Relaxed structures from a DFT study of H2 adsorbed on Ru(0001) precovered with 3.9 C2H5 per nm²

They can include metastable forms and reference structures, such as a clean host or a free molecule. Learned potentials proposed many of the starting structures, and made any amorphous part.

A slab (C8H22Ru64), relaxed in rev-vdW-DF2 with the first 32 atoms held:
94
Lattice="10.8425 0 0 -5.4212 9.3898 0 0 0 22.5" pbc="T T F"
Ru 0 1.565 6
Ru 2.711 1.565 6
Ru 5.421 1.565 6
Ru 8.132 1.565 6
Ru -1.355 3.912 6
Ru 1.355 3.912 6
Ru 4.066 3.912 6
Ru 6.777 3.912 6
Ru -2.711 6.26 6
Ru 0 6.26 6
Ru 2.711 6.26 6
Ru 5.421 6.26 6
Ru -4.066 8.607 6
Ru -1.355 8.607 6
Ru 1.355 8.607 6
Ru 4.066 8.607 6
Ru 1.355 0.783 8.138
Ru 4.066 0.783 8.138
Ru 6.777 0.783 8.138
Ru 9.487 0.783 8.138
Ru 0 3.13 8.138
Ru 2.711 3.13 8.138
Ru 5.421 3.13 8.138
Ru 8.132 3.13 8.138
Ru -1.355 5.477 8.138
Ru 1.355 5.477 8.138
Ru 4.066 5.477 8.138
Ru 6.777 5.477 8.138
Ru -2.711 7.825 8.138
Ru 0 7.825 8.138
Ru 2.711 7.825 8.138
Ru 5.421 7.825 8.138
Ru 5.4 1.556 10.24
Ru 2.708 1.544 10.254
Ru 8.142 1.548 10.274
Ru 0.001 1.56 10.253
Ru -1.359 3.906 10.27
Ru 1.356 3.925 10.266
Ru 4.074 3.916 10.263
Ru 6.785 3.921 10.288
Ru 0.018 6.244 10.271
Ru 5.442 6.244 10.277
Ru -2.715 6.254 10.266
Ru 2.711 6.25 10.264
Ru -4.053 8.608 10.272
Ru -1.365 8.608 10.269
Ru 1.374 8.599 10.267
Ru 4.063 8.612 10.268
Ru 1.368 0.766 12.321
Ru 6.745 0.768 12.315
Ru -0.01 3.099 12.289
Ru 5.407 3.091 12.308
Ru 8.134 3.13 12.328
Ru 4.084 5.512 12.345
Ru -0.007 7.83 12.306
Ru 2.698 7.809 12.312
Ru -2.71 7.851 12.323
Ru 5.43 7.853 12.32
Ru 4.066 0.782 12.389
Ru 9.467 0.803 12.393
Ru 2.667 3.135 12.387
Ru -1.344 5.495 12.351
Ru 1.269 5.495 12.386
Ru 6.706 5.499 12.405
H 2.221 2.712 13.986
C 5.245 1.445 14.09
H 2.806 3.487 14.055
H 6.308 1.013 14.222
H 5.436 2.578 14.216
H -0.992 5.381 14.263
H 4.48 5.404 14.283
C 0.163 5.516 14.255
C 5.605 5.665 14.268
H 8.035 2.843 14.429
H 5.363 7.878 14.445
C 9.237 0.959 14.537
H 0.115 7.69 14.608
H 0.479 4.598 14.783
H 8.496 0.203 14.851
H 6.016 4.829 14.862
H 10.209 0.665 14.966
C 8.85 2.343 15.036
H -1.136 3.033 15.041
C 5.75 6.989 15.014
C 0.435 6.751 15.116
H -4.04 7.207 15.247
H 1.51 6.859 15.325
C 4.53 1.052 15.398
H -1.067 9.358 15.438
H 3.551 1.545 15.468
H 5.161 7.005 15.951
H 8.422 2.331 16.059
H -0.115 6.721 16.076
H 5.127 1.341 16.282

A slab (C8H22Ru64), relaxed in rev-vdW-DF2 with the first 32 atoms held:
94
Lattice="10.8425 0 0 -5.4212 9.3898 0 0 0 22.5" pbc="T T F"
Ru 0 1.565 6
Ru 2.711 1.565 6
Ru 5.421 1.565 6
Ru 8.132 1.565 6
Ru -1.355 3.912 6
Ru 1.355 3.912 6
Ru 4.066 3.912 6
Ru 6.777 3.912 6
Ru -2.711 6.26 6
Ru 0 6.26 6
Ru 2.711 6.26 6
Ru 5.421 6.26 6
Ru -4.066 8.607 6
Ru -1.355 8.607 6
Ru 1.355 8.607 6
Ru 4.066 8.607 6
Ru 1.355 0.783 8.138
Ru 4.066 0.783 8.138
Ru 6.777 0.783 8.138
Ru 9.487 0.783 8.138
Ru 0 3.13 8.138
Ru 2.711 3.13 8.138
Ru 5.421 3.13 8.138
Ru 8.132 3.13 8.138
Ru -1.355 5.477 8.138
Ru 1.355 5.477 8.138
Ru 4.066 5.477 8.138
Ru 6.777 5.477 8.138
Ru -2.711 7.825 8.138
Ru 0 7.825 8.138
Ru 2.711 7.825 8.138
Ru 5.421 7.825 8.138
Ru -1.342 3.903 10.24
Ru 5.438 6.251 10.241
Ru 2.724 1.547 10.253
Ru 8.153 1.545 10.274
Ru 0.001 1.563 10.272
Ru 5.436 1.575 10.27
Ru 1.351 3.91 10.266
Ru 4.097 3.899 10.292
Ru 6.772 3.918 10.257
Ru -2.717 6.256 10.275
Ru 0.019 6.259 10.276
Ru 2.712 6.253 10.271
Ru -4.053 8.594 10.286
Ru -1.339 8.597 10.268
Ru 1.357 8.594 10.255
Ru 4.073 8.601 10.273
Ru 6.819 0.743 12.318
Ru 1.333 0.794 12.326
Ru 4.134 0.781 12.338
Ru 9.488 0.768 12.321
Ru 2.688 3.147 12.303
Ru 8.142 3.115 12.325
Ru -1.334 5.465 12.328
Ru 1.347 5.49 12.324
Ru 4.077 5.475 12.332
Ru 0.043 7.797 12.321
Ru 5.414 7.824 12.33
Ru 5.426 3.035 12.403
Ru 0.077 3.08 12.363
Ru 6.853 5.394 12.368
Ru -2.672 7.803 12.403
Ru 2.783 7.769 12.385
H -2.101 7.849 14.039
C 1.201 2.415 14.102
C 7.997 4.715 14.081
C 3.959 7.074 14.086
H -3.037 7.891 14.088
H 4.151 1.178 14.249
H 8.221 3.583 14.213
H -1.797 5.166 14.249
H 4.147 5.935 14.227
H 5.023 7.497 14.246
H 1.415 1.291 14.251
C 4.962 2.009 14.268
H 2.234 2.884 14.261
H 6.736 0.69 14.534
H 4.423 2.785 14.841
C 6.119 1.439 15.09
H -0.596 2.329 15.343
C 0.388 2.822 15.347
H 6.212 4.609 15.337
C 7.203 5.086 15.348
H 2.172 7.073 15.348
H 6.809 2.229 15.418
H 0.223 3.91 15.363
H 7.05 6.173 15.409
C 3.19 7.487 15.356
H 3.108 8.582 15.414
H 5.757 0.897 15.985
H 0.914 2.538 16.276
H 7.733 4.766 16.264
H 3.707 7.13 16.267

A slab (C8H22Ru64), relaxed in rev-vdW-DF2 with the first 32 atoms held:
94
Lattice="10.8425 0 0 -5.4212 9.3898 0 0 0 22.5" pbc="T T F"
Ru 0 1.565 6
Ru 2.711 1.565 6
Ru 5.421 1.565 6
Ru 8.132 1.565 6
Ru -1.355 3.912 6
Ru 1.355 3.912 6
Ru 4.066 3.912 6
Ru 6.777 3.912 6
Ru -2.711 6.26 6
Ru 0 6.26 6
Ru 2.711 6.26 6
Ru 5.421 6.26 6
Ru -4.066 8.607 6
Ru -1.355 8.607 6
Ru 1.355 8.607 6
Ru 4.066 8.607 6
Ru 1.355 0.783 8.138
Ru 4.066 0.783 8.138
Ru 6.777 0.783 8.138
Ru 9.487 0.783 8.138
Ru 0 3.13 8.138
Ru 2.711 3.13 8.138
Ru 5.421 3.13 8.138
Ru 8.132 3.13 8.138
Ru -1.355 5.477 8.138
Ru 1.355 5.477 8.138
Ru 4.066 5.477 8.138
Ru 6.777 5.477 8.138
Ru -2.711 7.825 8.138
Ru 0 7.825 8.138
Ru 2.711 7.825 8.138
Ru 5.421 7.825 8.138
Ru 2.7 6.247 10.238
Ru -0.006 1.565 10.266
Ru 2.727 1.569 10.286
Ru 5.428 1.567 10.273
Ru 8.14 1.566 10.264
Ru -1.344 3.893 10.259
Ru 1.353 3.907 10.252
Ru 4.078 3.914 10.274
Ru 6.789 3.928 10.26
Ru 0.023 6.249 10.265
Ru -2.716 6.26 10.268
Ru 5.434 6.255 10.271
Ru -4.047 8.592 10.258
Ru -1.335 8.597 10.265
Ru 1.359 8.605 10.269
Ru 4.069 8.623 10.269
Ru 1.345 0.778 12.32
Ru 6.812 0.791 12.313
Ru 0.012 3.141 12.335
Ru 5.408 3.126 12.318
Ru 8.137 3.152 12.348
Ru -1.327 5.493 12.303
Ru 4.065 5.472 12.333
Ru -2.708 7.793 12.298
Ru 2.7 7.812 12.323
Ru 5.443 7.836 12.324
Ru 4.088 0.739 12.371
Ru 9.574 0.755 12.371
Ru 2.725 3.129 12.359
Ru 6.848 5.422 12.39
Ru 1.422 5.504 12.43
Ru -0.016 7.895 12.377
H 4.067 2.417 13.436
H 1.326 3.869 13.421
C 10.746 0.103 14.088
C 2.607 6.259 14.08
H 0.988 0.492 14.225
C 7.546 4.517 14.246
H 3.681 5.826 14.211
H 2.812 7.405 14.185
H 4.111 0.236 14.306
H 7.911 3.415 14.263
H 5.474 8.359 14.254
C -0.448 8.869 14.282
H 6.724 0.844 14.495
H -1.303 5.478 14.498
H 6.597 4.42 14.804
H -0.914 8.037 14.841
C -2.269 5.316 15.046
C 6.126 0.091 15.074
H -0.876 1.701 15.347
H -2.659 6.312 15.301
H 8.998 0.213 15.401
C 10.024 0.603 15.353
C 1.924 5.908 15.415
H 0.901 6.306 15.445
H 1.415 8.713 15.409
H 1.866 4.817 15.532
H 5.768 0.648 15.96
H -1.973 4.797 15.978
H 10.558 0.288 16.268
H 2.485 6.319 16.275

A slab (C8H22Ru64), relaxed in rev-vdW-DF2 with the first 32 atoms held:
94
Lattice="10.8425 0 0 -5.4212 9.3898 0 0 0 22.5" pbc="T T F"
Ru 0 1.565 6
Ru 2.711 1.565 6
Ru 5.421 1.565 6
Ru 8.132 1.565 6
Ru -1.355 3.912 6
Ru 1.355 3.912 6
Ru 4.066 3.912 6
Ru 6.777 3.912 6
Ru -2.711 6.26 6
Ru 0 6.26 6
Ru 2.711 6.26 6
Ru 5.421 6.26 6
Ru -4.066 8.607 6
Ru -1.355 8.607 6
Ru 1.355 8.607 6
Ru 4.066 8.607 6
Ru 1.355 0.783 8.138
Ru 4.066 0.783 8.138
Ru 6.777 0.783 8.138
Ru 9.487 0.783 8.138
Ru 0 3.13 8.138
Ru 2.711 3.13 8.138
Ru 5.421 3.13 8.138
Ru 8.132 3.13 8.138
Ru -1.355 5.477 8.138
Ru 1.355 5.477 8.138
Ru 4.066 5.477 8.138
Ru 6.777 5.477 8.138
Ru -2.711 7.825 8.138
Ru 0 7.825 8.138
Ru 2.711 7.825 8.138
Ru 5.421 7.825 8.138
Ru 0.009 1.568 10.242
Ru 2.736 6.234 10.248
Ru 5.416 6.246 10.248
Ru -1.343 8.6 10.24
Ru 5.443 1.542 10.282
Ru 8.131 1.546 10.274
Ru 2.706 1.563 10.27
Ru -1.332 3.913 10.283
Ru 1.353 3.897 10.262
Ru 4.075 3.913 10.269
Ru 6.788 3.909 10.281
Ru -2.689 6.239 10.283
Ru -0.007 6.262 10.277
Ru -4.067 8.612 10.274
Ru 1.347 8.607 10.251
Ru 4.079 8.612 10.279
Ru 4.071 0.762 12.321
Ru 9.554 0.781 12.309
Ru 0.003 3.112 12.326
Ru 5.417 3.122 12.307
Ru -1.341 5.444 12.333
Ru 1.337 5.487 12.324
Ru 6.78 5.477 12.343
Ru -2.684 7.824 12.323
Ru 5.409 7.806 12.342
Ru 2.7 7.852 12.32
Ru 1.42 0.725 12.381
Ru 6.83 0.849 12.395
Ru 2.725 3.126 12.4
Ru 8.168 3.089 12.351
Ru 4.143 5.504 12.369
Ru 0.074 7.782 12.356
H 2.046 3.287 13.96
C 2.591 0.02 14.074
H 3.008 3.157 14.084
C 5.287 6.192 14.094
C 1.21 7.138 14.076
H 3.652 0.46 14.222
H 6.349 5.75 14.243
H 1.419 6.012 14.233
H 5.493 7.331 14.22
H 2.265 7.598 14.219
H -2.613 8.269 14.199
C 7.301 1.888 14.256
H 8.089 2.737 14.269
H 5.484 3.126 14.532
H 7.862 1.105 14.799
C 6.126 2.4 15.087
C 0.438 7.553 15.344
C 1.849 0.377 15.376
H 5.461 1.579 15.394
C 4.552 5.843 15.403
H -0.538 7.049 15.377
H 0.264 8.639 15.355
H -4.563 9.29 15.396
H 1.693 1.461 15.453
H 4.335 4.768 15.464
H 3.595 6.38 15.46
H 6.463 2.941 15.992
H 2.415 0.044 16.265
H 5.152 6.123 16.288
H 0.996 7.285 16.26

A slab (C8H22Ru64), relaxed in rev-vdW-DF2 with the first 32 atoms held:
94
Lattice="10.8425 0 0 -5.4212 9.3898 0 0 0 22.5" pbc="T T F"
Ru 0 1.565 6
Ru 2.711 1.565 6
Ru 5.421 1.565 6
Ru 8.132 1.565 6
Ru -1.355 3.912 6
Ru 1.355 3.912 6
Ru 4.066 3.912 6
Ru 6.777 3.912 6
Ru -2.711 6.26 6
Ru 0 6.26 6
Ru 2.711 6.26 6
Ru 5.421 6.26 6
Ru -4.066 8.607 6
Ru -1.355 8.607 6
Ru 1.355 8.607 6
Ru 4.066 8.607 6
Ru 1.355 0.783 8.138
Ru 4.066 0.783 8.138
Ru 6.777 0.783 8.138
Ru 9.487 0.783 8.138
Ru 0 3.13 8.138
Ru 2.711 3.13 8.138
Ru 5.421 3.13 8.138
Ru 8.132 3.13 8.138
Ru -1.355 5.477 8.138
Ru 1.355 5.477 8.138
Ru 4.066 5.477 8.138
Ru 6.777 5.477 8.138
Ru -2.711 7.825 8.138
Ru 0 7.825 8.138
Ru 2.711 7.825 8.138
Ru 5.421 7.825 8.138
Ru 6.781 3.916 10.242
Ru 0.01 1.561 10.258
Ru 2.697 1.569 10.268
Ru 5.437 1.579 10.26
Ru 8.136 1.572 10.275
Ru -1.367 3.91 10.269
Ru 1.375 3.896 10.293
Ru 4.06 3.901 10.277
Ru -2.702 6.252 10.277
Ru 0.012 6.262 10.258
Ru 2.706 6.251 10.255
Ru 5.427 6.267 10.275
Ru -4.063 8.621 10.274
Ru -1.336 8.586 10.268
Ru 1.354 8.594 10.269
Ru 4.079 8.61 10.254
Ru 4.09 0.799 12.299
Ru 6.783 0.786 12.331
Ru 9.496 0.761 12.297
Ru -0.024 3.126 12.335
Ru 5.491 3.162 12.3
Ru 4.079 5.424 12.347
Ru -1.342 5.512 12.323
Ru 1.327 5.499 12.316
Ru 6.783 5.46 12.308
Ru 5.426 7.816 12.319
Ru 1.366 0.723 12.387
Ru 2.747 3.193 12.392
Ru 8.193 3.159 12.405
Ru -2.753 7.831 12.352
Ru 2.709 7.827 12.402
Ru -0.005 7.915 12.384
H 2.499 7.436 14.049
H 3.021 8.249 14.03
C -0.019 9.251 14.097
H 4.542 0.626 14.209
H 6.317 0.553 14.248
H -0.36 2.956 14.238
C -1.504 3.162 14.255
C 3.248 4.174 14.267
H 3.953 5.097 14.263
H -2.858 8.243 14.277
C -3.618 9.115 14.27
H -1.345 5.334 14.634
H 5.458 7.814 14.594
H 1.344 5.235 14.663
H 2.368 0.499 14.819
H 8.99 2.252 14.777
H 3.9 3.44 14.775
C -1.704 4.401 15.13
C -4.812 8.631 15.094
C 2.069 4.555 15.165
H 10.74 0.058 15.286
H 8.072 4.557 15.351
H -0.989 7.8 15.417
C -0.083 8.421 15.394
H 1.502 3.659 15.457
H 0.781 7.747 15.469
H -1.147 4.329 16.084
H 2.4 5.074 16.084
H -4.492 8.205 16.065
H -0.088 9.073 16.286

A slab (C8H22Ru64), relaxed in rev-vdW-DF2 with the first 32 atoms held:
94
Lattice="10.8425 0 0 -5.4212 9.3898 0 0 0 22.5" pbc="T T F"
Ru 0 1.565 6
Ru 2.711 1.565 6
Ru 5.421 1.565 6
Ru 8.132 1.565 6
Ru -1.355 3.912 6
Ru 1.355 3.912 6
Ru 4.066 3.912 6
Ru 6.777 3.912 6
Ru -2.711 6.26 6
Ru 0 6.26 6
Ru 2.711 6.26 6
Ru 5.421 6.26 6
Ru -4.066 8.607 6
Ru -1.355 8.607 6
Ru 1.355 8.607 6
Ru 4.066 8.607 6
Ru 1.355 0.783 8.138
Ru 4.066 0.783 8.138
Ru 6.777 0.783 8.138
Ru 9.487 0.783 8.138
Ru 0 3.13 8.138
Ru 2.711 3.13 8.138
Ru 5.421 3.13 8.138
Ru 8.132 3.13 8.138
Ru -1.355 5.477 8.138
Ru 1.355 5.477 8.138
Ru 4.066 5.477 8.138
Ru 6.777 5.477 8.138
Ru -2.711 7.825 8.138
Ru 0 7.825 8.138
Ru 2.711 7.825 8.138
Ru 5.421 7.825 8.138
Ru 2.724 1.565 10.243
Ru -1.346 3.922 10.246
Ru 4.066 8.607 10.243
Ru 0.014 1.566 10.276
Ru 5.426 1.554 10.258
Ru 8.125 1.551 10.275
Ru 1.358 3.895 10.295
Ru 4.076 3.901 10.271
Ru 6.773 3.907 10.266
Ru -2.702 6.259 10.265
Ru -0.01 6.252 10.253
Ru 2.731 6.266 10.284
Ru 5.417 6.25 10.273
Ru -4.053 8.606 10.274
Ru -1.367 8.606 10.276
Ru 1.373 8.602 10.277
Ru 4.041 0.771 12.317
Ru 6.754 0.796 12.319
Ru 9.48 0.757 12.337
Ru 2.696 3.095 12.315
Ru 8.129 3.134 12.332
Ru 4.069 5.447 12.334
Ru 1.383 5.481 12.331
Ru 6.779 5.495 12.306
Ru -2.696 7.798 12.327
Ru -0.004 7.833 12.341
Ru 5.437 7.823 12.333
Ru 1.308 0.734 12.382
Ru 5.399 3.13 12.394
Ru -0.002 3.152 12.36
Ru -1.386 5.428 12.384
Ru 2.627 7.8 12.373
C 0.11 0.038 14.065
C -1.409 4.069 14.082
C 1.466 7.152 14.091
H 9.878 0.459 14.222
H 8.557 3.313 14.21
H -0.488 3.38 14.246
H 0.379 7.526 14.238
H 5.345 8.289 14.216
H 1.347 6.015 14.252
C 5.165 3.27 14.533
H 4.157 5.232 14.566
H 4.3 2.645 14.818
H 5.906 5.296 14.928
H 6.063 2.79 14.958
C 4.999 4.682 15.07
C 0.864 0.448 15.345
H 1.011 1.536 15.379
C -1.482 4.9 15.377
H -2.401 5.502 15.392
H -0.63 5.591 15.45
H 3.237 7.294 15.375
C 2.199 7.654 15.351
H 2.219 8.754 15.364
H -3.565 9.366 15.371
H 1.873 3.978 15.715
H 4.736 4.704 16.147
H 0.307 0.143 16.25
H -1.473 4.251 16.271
H 1.696 7.307 16.271
H 1.817 4.059 16.462

A slab (C8H22Ru64), relaxed in rev-vdW-DF2 with the first 32 atoms held:
94
Lattice="10.8425 0 0 -5.4212 9.3898 0 0 0 25" pbc="T T F"
Ru 0 1.565 6
Ru 2.711 1.565 6
Ru 5.421 1.565 6
Ru 8.132 1.565 6
Ru -1.355 3.912 6
Ru 1.355 3.912 6
Ru 4.066 3.912 6
Ru 6.777 3.912 6
Ru -2.711 6.26 6
Ru 0 6.26 6
Ru 2.711 6.26 6
Ru 5.421 6.26 6
Ru -4.066 8.607 6
Ru -1.355 8.607 6
Ru 1.355 8.607 6
Ru 4.066 8.607 6
Ru 1.355 0.783 8.138
Ru 4.066 0.783 8.138
Ru 6.777 0.783 8.138
Ru 9.487 0.783 8.138
Ru 0 3.13 8.138
Ru 2.711 3.13 8.138
Ru 5.421 3.13 8.138
Ru 8.132 3.13 8.138
Ru -1.355 5.477 8.138
Ru 1.355 5.477 8.138
Ru 4.066 5.477 8.138
Ru 6.777 5.477 8.138
Ru -2.711 7.825 8.138
Ru 0 7.825 8.138
Ru 2.711 7.825 8.138
Ru 5.421 7.825 8.138
Ru 8.136 1.562 10.237
Ru 0.005 6.258 10.239
Ru -0.006 1.557 10.268
Ru 2.721 1.552 10.273
Ru 5.431 1.57 10.273
Ru -1.347 3.904 10.275
Ru 1.359 3.914 10.277
Ru 4.075 3.901 10.26
Ru 6.778 3.909 10.277
Ru 5.431 6.247 10.275
Ru -2.701 6.266 10.272
Ru 2.705 6.251 10.266
Ru -4.057 8.595 10.259
Ru -1.354 8.603 10.277
Ru 1.364 8.601 10.277
Ru 4.068 8.611 10.282
Ru 1.324 0.788 12.341
Ru 4.102 0.757 12.336
Ru 6.805 0.77 12.307
Ru 2.704 3.098 12.296
Ru 8.154 3.12 12.312
Ru 0 3.154 12.335
Ru -1.324 5.462 12.307
Ru 4.034 5.481 12.343
Ru 6.813 5.451 12.337
Ru 0.017 7.817 12.312
Ru 2.709 7.843 12.342
Ru 5.418 7.793 12.296
Ru 9.546 0.796 12.404
Ru 5.417 3.083 12.389
Ru 1.41 5.488 12.406
Ru -2.716 7.778 12.389
H 1.006 0.624 14.237
H 3.712 5.327 14.237
C 2.567 5.538 14.249
C -0.149 0.766 14.255
H 4.27 0.878 14.526
C 5.416 2.771 14.523
H 7.01 5.553 14.514
C -2.719 7.467 14.524
H 2.704 7.738 14.561
H -0.053 2.928 14.693
H 6.399 2.346 14.796
H 2.217 4.649 14.802
H -1.728 7.064 14.798
H 4.972 9.224 14.767
H 3.299 2.335 14.919
H 6.017 6.989 14.932
C 4.298 1.88 15.04
H 5.362 3.772 14.983
C 7.024 6.55 15.039
H -2.798 8.466 14.986
C 2.386 6.803 15.09
C -0.388 1.975 15.162
H 9.383 2.098 15.381
H 1.33 6.952 15.362
H 2.993 6.772 16.016
H 4.42 1.619 16.111
H 0.161 1.884 16.119
H 7.161 6.276 16.105
H -4.497 8.621 17.733
H -4.24 9.256 18.04

A slab (C8H22Ru64), relaxed in rev-vdW-DF2 with the first 32 atoms held:
94
Lattice="10.8425 0 0 -5.4212 9.3898 0 0 0 25" pbc="T T F"
Ru 0 1.565 6
Ru 2.711 1.565 6
Ru 5.421 1.565 6
Ru 8.132 1.565 6
Ru -1.355 3.912 6
Ru 1.355 3.912 6
Ru 4.066 3.912 6
Ru 6.777 3.912 6
Ru -2.711 6.26 6
Ru 0 6.26 6
Ru 2.711 6.26 6
Ru 5.421 6.26 6
Ru -4.066 8.607 6
Ru -1.355 8.607 6
Ru 1.355 8.607 6
Ru 4.066 8.607 6
Ru 1.355 0.783 8.138
Ru 4.066 0.783 8.138
Ru 6.777 0.783 8.138
Ru 9.487 0.783 8.138
Ru 0 3.13 8.138
Ru 2.711 3.13 8.138
Ru 5.421 3.13 8.138
Ru 8.132 3.13 8.138
Ru -1.355 5.477 8.138
Ru 1.355 5.477 8.138
Ru 4.066 5.477 8.138
Ru 6.777 5.477 8.138
Ru -2.711 7.825 8.138
Ru 0 7.825 8.138
Ru 2.711 7.825 8.138
Ru 5.421 7.825 8.138
Ru -4.065 8.607 10.246
Ru 0.001 1.555 10.272
Ru 2.719 1.556 10.277
Ru 5.421 1.557 10.256
Ru 8.144 1.553 10.269
Ru -1.352 3.913 10.25
Ru 1.359 3.915 10.269
Ru 4.071 3.908 10.253
Ru 6.785 3.914 10.278
Ru 2.702 6.249 10.279
Ru 5.438 6.248 10.272
Ru -2.713 6.257 10.268
Ru 0.008 6.258 10.259
Ru -1.352 8.614 10.285
Ru 1.362 8.604 10.258
Ru 4.072 8.608 10.284
Ru 1.36 0.793 12.314
Ru 6.759 0.772 12.346
Ru 0.016 3.137 12.312
Ru 2.695 3.126 12.311
Ru 8.162 3.152 12.319
Ru -1.346 5.492 12.313
Ru 4.073 5.471 12.302
Ru -2.697 7.829 12.315
Ru -0.015 7.802 12.312
Ru 2.717 7.821 12.328
Ru 5.424 7.825 12.329
Ru 4.081 0.791 12.427
Ru 9.495 0.816 12.392
Ru 5.406 3.122 12.352
Ru 1.374 5.492 12.4
Ru 6.78 5.5 12.399
C 5.522 1.619 14.105
H 3.53 0.524 14.381
H 6.509 1.157 14.4
H 5.661 2.707 14.379
C 9.503 1.008 14.542
C 1.688 5.582 14.536
C 6.627 5.668 14.546
H 8.349 2.895 14.595
H 2.696 7.54 14.591
H 5.586 7.609 14.605
H 2.566 4.954 14.779
H 8.734 0.312 14.917
H -0.365 0.639 14.906
C 4.387 1.019 14.946
H -0.739 3.092 14.861
H 5.767 5.047 14.854
H -3.494 7.712 14.901
H 0.806 5.089 14.979
H 7.536 5.203 14.965
H 0.956 7.591 15.01
C 9.251 2.416 15.06
C 1.87 6.98 15.106
C 6.457 7.082 15.078
H 3.886 1.8 15.537
H 4.76 0.219 15.603
H 9.059 2.443 16.151
H 2.166 6.968 16.174
H 6.246 7.103 16.167
H 1.043 0.134 17.821
H 1.511 0.241 18.398
